Relaxed crystal structures

Ni6H (P-31m), relaxed in r2SCAN:
{"group": "P-31m", "cell": {"a": 4.275, "c": 4.124}, "sites": [["Ni", "6k", 0.3397, 0, 0.2536], ["H", "1a", 0, 0, 0]]}

Ni2BH (I4/mcm), relaxed in r2SCAN:
{"group": "I4/mcm", "cell": {"a": 5.111, "c": 4.303}, "sites": [["Ni", "8h", 0.1732, 0.6732, 0], ["B", "4a", 0, 0, 0.25], ["H", "4b", 0, 0.5, 0.25]]}

Ni2BeH (I4mm), relaxed in r2SCAN:
{"group": "I4mm", "cell": {"a": 2.543, "c": 9.351}, "sites": [["Be", "2a", 0, 0, 0], ["Ni", "2a", 0, 0, 0.3666], ["Ni", "2a", 0, 0, 0.6569], ["H", "2a", 0, 0, 0.1877]]}

Ni4BeBH2 (I422), relaxed in r2SCAN:
{"group": "I422", "cell": {"a": 5.193, "c": 4.323}, "sites": [["Ni", "8j", 0.1709, 0.6709, 0.25], ["Be", "2a", 0, 0, 0], ["B", "2b", 0, 0, 0.5], ["H", "4c", 0, 0.5, 0]]}

Ni3BH2 (Cmcm), relaxed in r2SCAN:
{"group": "Cmcm", "cell": {"a": 2.767, "b": 9.029, "c": 6.638}, "sites": [["Ni", "8f", 0, 0.147, 0.0649], ["Ni", "4c", 0, 0.4186, 0.25], ["B", "4c", 0, 0.7531, 0.25], ["H", "4b", 0, 0.5, 0], ["H", "4c", 0, 0.0293, 0.25]]}

Ni8B4H3 (P-42m), relaxed in r2SCAN:
{"group": "P-42m", "cell": {"a": 5.064, "c": 4.283}, "sites": [["Ni", "4n", 0.1751, 0.1751, 0.2517], ["Ni", "4n", 0.3294, 0.3294, 0.7555], ["B", "2e", 0.5, 0, 0], ["B", "2f", 0.5, 0, 0.5], ["H", "1a", 0, 0, 0], ["H", "1c", 0, 0, 0.5], ["H", "1b", 0.5, 0.5, 0.5]]}

Ni4BH3 (C2/m), relaxed in r2SCAN:
{"group": "C2/m", "cell": {"a": 8.835, "b": 2.668, "c": 4.768, "beta": 100.19}, "sites": [["Ni", "4i", 0.1247, 0, 0.3762], ["Ni", "4i", 0.3709, 0, 0.1373], ["B", "2a", 0, 0, 0], ["H", "4i", 0.7477, 0, 0.2763], ["H", "2d", 0, 0.5, 0.5]]}

Ni4Be3H (I-4m2), relaxed in r2SCAN:
{"group": "I-4m2", "cell": {"a": 2.571, "c": 19.847}, "sites": [["Be", "2a", 0, 0, 0], ["Be", "4e", 0, 0, 0.1318], ["Ni", "4e", 0, 0, 0.4344], ["Ni", "4e", 0, 0, 0.3027], ["H", "2c", 0, 0.5, 0.25]]}
